Relaxed structures from a DFT study of MeOH adsorbed on α-quartz SiO2(0001) with 9.7 geminal silanols per nm²

They can include metastable forms and reference structures, such as a clean host or a free molecule. Learned potentials proposed many of the starting structures, and made any amorphous part.

A slab (CH32O85Si35), relaxed in r2SCAN+rVV10 with the first 56 atoms held:
153
Lattice="12.8783 0 0 -6.4392 11.153 0 0 0 26" pbc="T T F"
O 4.898 0.035 5
H 0.004 0.703 5.009
O 0.299 1.628 5
H 8.283 2.296 5.009
O 8.578 3.221 5
H 3.683 3.89 5.009
O 3.978 4.815 5
H -0.916 5.483 5.009
O -0.621 6.408 5
H 7.363 7.076 5.009
O 7.658 8.001 5
H 2.764 8.669 5.009
O 3.058 9.595 5
H -1.836 10.263 5.009
H 6.634 0.006 5.192
H 2.035 1.599 5.192
H 10.314 3.192 5.192
H 5.714 4.786 5.192
H 1.115 6.379 5.192
H -3.485 7.972 5.192
H 4.794 9.565 5.192
O 7.541 0.274 5.441
O 2.942 1.867 5.441
O -1.658 3.46 5.441
O 6.621 5.053 5.441
O 2.022 6.647 5.441
O -2.578 8.24 5.441
O 5.701 9.833 5.441
Si 4.106 0.968 6.098
Si -0.493 2.562 6.098
Si 7.786 4.155 6.098
Si 3.187 5.748 6.098
Si -1.413 7.341 6.098
Si 6.866 8.935 6.098
Si 2.267 10.528 6.098
O 9.677 0.513 6.697
O 5.077 2.107 6.697
O 0.478 3.7 6.697
O 8.757 5.293 6.697
O 4.157 6.887 6.697
O -0.442 8.48 6.697
O -5.042 10.073 6.697
O -0.869 1.538 7.291
O 7.41 3.131 7.291
O 2.81 4.724 7.291
O -1.789 6.317 7.291
O 6.49 7.911 7.291
O 1.891 9.504 7.291
O -2.709 11.097 7.291
Si 10.744 0.739 7.89
Si 6.144 2.333 7.89
Si 1.545 3.926 7.89
Si -3.054 5.519 7.89
Si 5.224 7.113 7.89
Si 0.625 8.706 7.89
Si -3.974 10.299 7.89
O 6.624 0.919 8.494
O 2.047 2.502 8.453
O 10.283 4.098 8.498
O 5.704 5.706 8.512
O 1.09 7.281 8.481
O -3.504 8.877 8.478
O 4.772 10.472 8.485
O 10.066 1.571 9.099
O 5.462 3.173 9.089
O 0.87 4.751 9.1
O 9.143 6.352 9.095
O 4.534 7.959 9.09
O -0.038 9.547 9.101
O -4.668 11.127 9.086
Si 1.732 1.477 9.658
Si 10.01 3.063 9.709
Si 5.428 4.659 9.714
Si 0.822 6.249 9.695
Si -3.777 7.847 9.692
Si 4.504 9.45 9.707
Si -0.081 11.041 9.71
O 0.264 1.729 10.268
O 4.894 0.094 10.367
O 8.554 3.248 10.386
O 3.969 4.867 10.378
O -0.637 6.443 10.36
O 7.653 8.05 10.375
O 3.077 9.693 10.424
O 7.49 0.133 10.842
O 2.841 1.688 10.811
O -1.739 3.302 10.842
O 1.965 6.495 10.812
O -2.629 8.091 10.802
O 5.662 9.687 10.81
O 6.561 4.864 10.854
Si -0.406 2.619 11.436
Si 4.152 1.026 11.461
Si 7.846 4.155 11.524
Si 3.26 5.811 11.483
Si -1.338 7.394 11.464
Si 6.95 8.998 11.481
Si 2.349 10.622 11.537
O 5.179 2.167 11.948
O 0.656 3.719 11.95
O 4.335 6.901 11.987
O -0.25 8.476 11.954
O -4.855 10.088 11.985
O 9.822 0.567 12.107
O 8.923 5.229 12.055
O -0.768 1.708 12.711
O 3.737 0.197 12.786
O 7.374 3.292 12.814
O 2.797 4.988 12.795
O -1.804 6.582 12.778
O 6.494 8.174 12.794
O 1.864 9.77 12.824
Si 10.85 0.899 13.326
Si 6.047 2.49 13.273
Si 1.541 4.079 13.261
Si -3.018 5.651 13.308
Si 5.247 7.266 13.279
Si 0.622 8.839 13.272
Si -3.947 10.441 13.28
O 2.281 2.832 13.981
O 5.989 6.024 14
O 1.36 7.598 13.999
O -3.201 9.186 13.981
O 5.104 10.761 14.014
H 6.199 0.27 14.064
O 6.548 1.189 14.088
O -2.226 4.46 14.053
H 1.877 1.962 14.169
O 5.17 3.48 14.238
H 10.349 3.527 14.199
H 5.569 5.152 14.162
H 0.957 6.723 14.17
H -3.61 8.317 14.172
H -1.304 9.47 14.24
H 4.681 9.894 14.174
O 1.575 0.174 14.301
H 4.217 3.279 14.278
H -0.352 4.782 14.252
O 0.608 4.972 14.26
H 7.974 6.377 14.275
O 8.93 6.56 14.305
H 3.362 7.971 14.274
O 4.317 8.162 14.283
O -0.358 9.713 14.251
H -5.817 11.122 14.301
O 10.164 1.914 14.381
H 9.47 1.657 15.071
H 7.597 1.3 15.484
H 7.993 3.568 15.825
O 8.328 1.517 16.098
C 8.067 2.821 16.624
H 7.144 2.825 17.204
H 8.901 3.083 17.272

A slab (CH32O85Si35), relaxed in r2SCAN+rVV10 with the first 56 atoms held:
153
Lattice="12.8783 0 0 -6.4392 11.153 0 0 0 26" pbc="T T F"
O 4.898 0.035 5
H 0.004 0.703 5.009
O 0.299 1.628 5
H 8.283 2.296 5.009
O 8.578 3.221 5
H 3.683 3.89 5.009
O 3.978 4.815 5
H -0.916 5.483 5.009
O -0.621 6.408 5
H 7.363 7.076 5.009
O 7.658 8.001 5
H 2.764 8.669 5.009
O 3.058 9.595 5
H -1.836 10.263 5.009
H 6.634 0.006 5.192
H 2.035 1.599 5.192
H 10.314 3.192 5.192
H 5.714 4.786 5.192
H 1.115 6.379 5.192
H -3.485 7.972 5.192
H 4.794 9.565 5.192
O 7.541 0.274 5.441
O 2.942 1.867 5.441
O -1.658 3.46 5.441
O 6.621 5.053 5.441
O 2.022 6.647 5.441
O -2.578 8.24 5.441
O 5.701 9.833 5.441
Si 4.106 0.968 6.098
Si -0.493 2.562 6.098
Si 7.786 4.155 6.098
Si 3.187 5.748 6.098
Si -1.413 7.341 6.098
Si 6.866 8.935 6.098
Si 2.267 10.528 6.098
O 9.677 0.513 6.697
O 5.077 2.107 6.697
O 0.478 3.7 6.697
O 8.757 5.293 6.697
O 4.157 6.887 6.697
O -0.442 8.48 6.697
O -5.042 10.073 6.697
O -0.869 1.538 7.291
O 7.41 3.131 7.291
O 2.81 4.724 7.291
O -1.789 6.317 7.291
O 6.49 7.911 7.291
O 1.891 9.504 7.291
O -2.709 11.097 7.291
Si 10.744 0.739 7.89
Si 6.144 2.333 7.89
Si 1.545 3.926 7.89
Si -3.054 5.519 7.89
Si 5.224 7.113 7.89
Si 0.625 8.706 7.89
Si -3.974 10.299 7.89
O 6.61 0.913 8.488
O 2.024 2.51 8.489
O 10.319 4.097 8.463
O 5.693 5.694 8.493
O 1.099 7.294 8.502
O -3.507 8.876 8.483
O 4.775 10.471 8.481
O 10.057 1.569 9.089
O 5.464 3.166 9.096
O 0.863 4.763 9.091
O 9.147 6.346 9.098
O 4.542 7.946 9.094
O -0.061 9.55 9.092
O -4.642 11.14 9.099
Si 1.756 1.482 9.707
Si 10.019 3.07 9.671
Si 5.412 4.659 9.703
Si 0.825 6.251 9.708
Si -3.777 7.843 9.696
Si 4.503 9.44 9.694
Si -0.097 11.042 9.708
O 8.552 3.305 10.296
O 4.912 0.121 10.423
O 0.299 1.695 10.374
O 3.956 4.858 10.37
O -0.636 6.455 10.369
O 7.642 8.039 10.361
O 3.052 9.644 10.374
O 7.497 0.127 10.816
O 2.893 1.725 10.832
O -1.744 3.289 10.817
O 6.542 4.888 10.839
O 1.959 6.474 10.839
O -2.637 8.084 10.816
O 5.647 9.68 10.809
Si 7.866 4.204 11.449
Si 4.183 1.056 11.531
Si -0.429 2.633 11.474
Si 3.25 5.771 11.505
Si -1.341 7.394 11.48
Si 6.94 8.985 11.469
Si 2.35 10.59 11.48
O 9.861 0.528 11.987
O 0.598 3.767 11.968
O 8.926 5.304 11.966
O 4.325 6.858 12.019
O -0.261 8.482 11.983
O -4.853 10.069 11.963
O 5.232 2.149 12.084
O 7.483 3.305 12.731
O 3.704 0.206 12.821
O -0.858 1.792 12.79
O 2.797 4.92 12.799
O -1.8 6.57 12.792
O 6.482 8.167 12.783
O 1.889 9.77 12.796
Si 10.778 0.88 13.276
Si 6.217 2.491 13.327
Si 1.506 4.072 13.283
Si -3.054 5.665 13.267
Si 5.249 7.248 13.291
Si 0.647 8.849 13.273
Si -3.972 10.424 13.276
O 2.079 2.777 14.033
O -2.321 4.419 13.993
O 6.022 6.033 14.021
O 1.385 7.618 14.011
O -3.205 9.182 13.982
O 5.078 10.776 13.98
H 6.499 0.313 14.126
O 6.882 1.214 14.08
H 1.66 1.902 14.106
H 10.156 3.546 14.17
H 5.659 5.14 14.226
H 0.989 6.73 14.163
H -3.611 8.311 14.168
H -1.252 9.553 14.227
H 4.668 9.905 14.16
H -5.896 11.04 14.249
O 1.494 0.103 14.293
H 8.902 1.562 14.283
O 9.854 1.761 14.301
H -0.334 4.853 14.283
O 0.617 5.053 14.255
H 7.938 6.38 14.252
O 8.896 6.566 14.267
H 3.37 7.963 14.281
O 4.324 8.159 14.291
O -0.298 9.755 14.263
O 5.469 3.465 14.388
H 5.171 3.045 15.236
H 4.146 0.46 15.62
H 2.987 1.672 16.195
C 3.902 1.143 16.439
O 4.922 2.14 16.602
H 5.758 1.693 16.77
H 3.767 0.575 17.36
